Relaxed surfaces of Al4ZnNb10 (P2/m)

Miller indices refer to the conventional cell with roughly a = 9.9 Å, b = 5.2 Å, c = 9.9 Å, beta = 90.0°. A slab's termination, or an adsorbate's site, needn't be the most stable one. Unless it was free, the lattice is the bulk crystal's, which may come from another functional.

A (111) slab (24 Al, 60 Nb and 6 Zn atoms), relaxed in r2SCAN with the first 30 atoms held:
90
Lattice="11.1917 0 0 2.3862 10.936 0 0 0 26.8002" pbc="T T F"
Al 11.197 9.019 11.55
Nb 13.402 10.791 12.008
Nb 10.314 4.644 12.231
Nb 6.744 9.092 12.237
Al 2.627 0.36 12.263
Al 8.216 0.554 12.348
Al 0.917 2.492 12.266
Zn 2.265 7.915 12.334
Nb 5.321 4.302 12.419
Nb 5.411 1.086 12.573
Nb 2.226 5.067 12.585
Nb 7.815 6.299 13.146
Nb 7.689 3.149 13.243
Nb 4.714 6.851 13.246
Al 3.217 2.592 13.629
Nb 10.908 6.934 13.626
Nb 9.105 9.187 13.633
Nb 9.937 2.035 14.016
Nb 4.107 9.27 14.013
Nb 12.198 9.821 14.113
Nb 4.209 0.118 14.674
Nb 1.024 4.098 14.686
Nb 1.113 0.882 14.84
Al 9.411 4.631 14.911
Zn 6.556 8.206 14.925
Nb 7.313 0.541 15.028
Al 5.518 2.693 14.993
Al 3.808 4.825 14.996
Nb 2.077 7.029 15.022
Nb 6.61 5.329 15.251
Al 13.502 10.788 7.615
Nb 2.245 1.8 7.991
Al 5.008 2.3 8.127
Al 3.326 4.384 8.132
Al 10.581 2.378 8.201
Nb 6.638 0.096 8.307
Nb 1.483 6.423 8.253
Zn 4.582 9.834 8.274
Nb 7.91 3.042 8.476
Nb 7.832 6.343 8.471
Nb 4.688 7.101 8.508
Nb 10.366 8.288 8.923
Nb 9.989 5.11 9.116
Nb 7.119 8.67 9.15
Nb 9.021 0.185 9.529
Al 5.614 4.523 9.453
Nb 2.057 8.757 9.53
Nb 4.108 0.233 9.79
Nb 1.111 3.955 9.789
Nb 1.083 0.887 9.954
Nb 3.384 6.044 10.443
Nb 6.624 2.021 10.452
Nb 3.533 2.834 10.718
Al 11.751 6.534 10.785
Zn 8.929 10.092 10.818
Nb 9.662 2.47 10.869
Al 7.879 4.602 10.865
Al 6.171 6.709 10.881
Nb 4.472 8.891 10.872
Nb 8.986 7.246 11.028
Al 8.809 7.103 15.708
Nb 11.022 8.87 16.225
Al 9.737 0.573 16.39
Nb 7.974 2.719 16.401
Zn 11.082 6.028 16.407
Nb 4.355 7.242 16.395
Al 2.639 9.404 16.373
Al 8.258 9.583 16.446
Nb 2.906 2.358 16.555
Nb 11.004 3.128 16.784
Nb 5.424 10.082 16.804
Nb 5.388 4.324 17.349
Nb 5.312 1.22 17.461
Nb 2.329 4.936 17.489
Nb 6.736 7.388 17.744
Al 0.815 0.656 17.795
Nb 8.62 4.962 17.809
Nb 7.62 0.053 18.129
Nb 1.659 7.46 18.106
Nb 9.64 7.834 18.306
Nb 4.098 9.005 18.732
Nb 9.686 2.112 18.77
Nb 12.174 9.773 18.783
Nb 10.898 5.038 18.866
Al 7.022 2.78 19.033
Zn 4.241 6.269 18.961
Nb 7.292 9.64 18.957
Al 3.097 0.794 19.127
Al 1.402 2.868 19.141
Nb 4.153 3.379 19.258

A (111) slab (48 Al, 120 Nb and 12 Zn atoms), relaxed in r2SCAN:
180
Lattice="11.1933 0 0 -4.7717 21.8688 0 0 0 27.259" pbc="T T F"
Al 11.031 0.033 7.611
Nb -0.126 9.083 7.981
Nb -2.517 20.052 7.967
Al 0.958 6.523 8.123
Al 2.628 8.599 8.138
Al -1.43 17.442 8.127
Al 0.232 19.539 8.133
Al 2.194 1.105 8.192
Al -0.136 12.03 8.209
Nb 1.812 21.796 8.248
Nb -0.859 4.474 8.305
Zn 8.212 8.561 8.29
Nb 4.293 10.798 8.305
Zn 5.813 19.472 8.262
Nb -3.202 15.328 8.397
Nb 2.287 3.855 8.496
Nb 5.463 4.648 8.488
Nb 5.558 7.855 8.543
Nb -0.068 14.775 8.499
Nb 3.072 15.577 8.495
Nb 3.176 18.771 8.523
Nb 7.902 2.588 8.931
Nb 5.517 13.521 8.956
Nb 4.745 2.271 9.126
Nb 2.387 13.204 9.147
Nb 7.593 5.787 9.166
Nb 5.195 16.732 9.158
Nb -2.628 13.142 9.422
Nb -0.288 2.161 9.522
Al 3.226 6.412 9.5
Nb 6.58 10.773 9.518
Al 0.849 17.349 9.488
Nb 4.215 21.726 9.524
Nb -1.274 6.971 9.761
Nb 1.741 10.682 9.785
Nb -3.656 17.886 9.758
Nb -0.663 21.622 9.771
Nb -1.304 10.097 9.864
Nb -3.652 20.971 9.927
Nb 1.859 19.849 10.442
Nb 1.001 4.895 10.459
Nb 4.233 8.898 10.48
Nb -1.351 15.84 10.488
Nb 1.139 8.086 10.707
Nb -1.249 19.007 10.713
Al 6.501 0.836 10.784
Zn 9.388 4.366 10.814
Al 4.123 11.769 10.818
Nb -0.292 12.971 10.847
Nb 2.089 2.025 10.859
Al 3.788 4.219 10.901
Al 5.48 6.326 10.922
Nb 7.23 8.463 10.856
Al 1.413 15.154 10.904
Zn 6.993 15.303 10.856
Al 3.093 17.268 10.916
Nb 4.861 19.388 10.864
Nb 6.606 3.699 11.047
Nb 4.224 14.636 11.054
Al 8.79 1.933 11.549
Al 6.422 12.857 11.539
Nb 11.007 0.154 11.92
Nb 8.63 11.082 11.912
Nb 4.363 1.848 12.217
Nb 7.934 6.279 12.219
Al -1.464 8.431 12.208
Al 0.266 10.566 12.224
Nb 1.979 12.783 12.222
Nb 5.542 17.217 12.23
Al -3.851 19.351 12.229
Al -2.115 21.498 12.236
Zn 3.43 21.344 12.338
Al -0.098 3.031 12.358
Zn 5.814 10.413 12.353
Al -2.477 13.968 12.354
Nb 2.945 6.648 12.49
Nb 0.558 17.586 12.464
Nb -0.154 5.896 12.576
Nb 3.023 9.806 12.605
Nb -2.541 16.832 12.594
Nb 0.643 20.741 12.583
Nb 5.432 4.632 13.2
Nb 3.055 15.575 13.199
Nb 2.331 4.089 13.289
Nb 5.305 7.792 13.293
Nb -0.056 15.026 13.287
Nb 2.923 18.726 13.282
Nb 6.712 1.754 13.634
Nb 8.531 4.002 13.61
Al 0.833 8.344 13.629
Nb 4.327 12.685 13.649
Nb 6.147 14.933 13.625
Al -1.553 19.278 13.629
Nb 1.722 1.661 13.972
Nb 7.554 8.895 13.966
Nb -0.665 12.598 13.97
Nb 5.164 19.83 13.977
Nb 9.803 1.112 14.06
Nb 7.427 12.055 14.059
Nb -1.358 6.881 14.654
Nb 1.819 10.791 14.683
Nb -3.749 17.815 14.675
Nb -0.565 21.724 14.665
Nb -1.28 10.039 14.769
Nb -3.664 20.97 14.795
Al 4.142 2.719 14.905
Zn 7.044 6.274 14.906
Al 1.763 13.656 14.901
Zn 4.657 17.212 14.921
Nb -0.314 3.904 15.037
Al 1.4 6.121 15.035
Nb 4.925 10.408 15.04
Nb -2.698 14.839 15.042
Al -0.992 17.058 15.023
Al 0.745 19.205 15.03
Nb 2.546 21.339 15.029
Al 3.129 8.256 15.051
Nb 4.229 5.605 15.347
Nb 1.852 16.534 15.339
Al 6.437 3.83 15.72
Al 4.069 14.754 15.71
Nb 8.635 2.051 16.205
Nb 6.253 12.988 16.212
Al 7.379 10.361 16.337
Al 4.994 21.288 16.343
Zn 5.865 1.384 16.403
Al 0.253 1.533 16.355
Nb 1.958 3.716 16.412
Al 8.736 4.919 16.441
Nb 5.629 8.224 16.403
Zn 3.47 12.321 16.444
Al -2.123 12.468 16.358
Nb -0.423 14.662 16.4
Nb 3.226 19.168 16.395
Al 6.358 15.851 16.475
Nb -1.857 19.549 16.546
Nb 0.526 8.601 16.552
Nb 3.017 0.847 16.771
Nb 8.626 7.789 16.779
Nb 0.664 11.793 16.8
Nb 6.228 18.707 16.817
Nb 0.546 17.585 17.332
Nb 2.97 6.59 17.395
Nb -0.076 6.005 17.474
Nb 2.94 9.716 17.498
Nb -2.443 16.934 17.488
Nb 0.55 20.67 17.501
Nb 6.279 5.914 17.741
Nb 1.954 14.526 17.737
Nb 3.872 16.83 17.735
Nb 4.293 3.546 17.837
Al -1.56 10.275 17.759
Al -3.955 21.207 17.771
Nb -0.722 3.483 18.112
Nb 5.266 10.9 18.093
Nb -3.079 14.416 18.133
Nb 2.892 21.824 18.101
Nb 7.342 3.167 18.303
Nb 4.956 14.099 18.328
Nb 7.301 8.832 18.716
Nb 4.911 19.785 18.736
Nb 9.787 1.11 18.764
Nb 1.733 1.912 18.76
Nb 7.396 12.039 18.771
Nb -0.622 12.832 18.763
Nb 4.867 1.359 18.862
Nb 8.566 5.889 18.954
Zn 4.647 8.126 18.969
Nb 2.525 12.214 18.954
Nb 6.275 16.76 19.011
Zn 2.274 19.084 18.997
Al 1.802 4.657 19.05
Al -0.962 8.088 19.121
Al 0.708 10.165 19.136
Al -0.528 15.583 19.067
Al -3.339 19.017 19.126
Al -1.676 21.114 19.132
Nb 1.792 7.604 19.278
Nb -0.589 18.504 19.292
Al 1.828 16.655 19.648
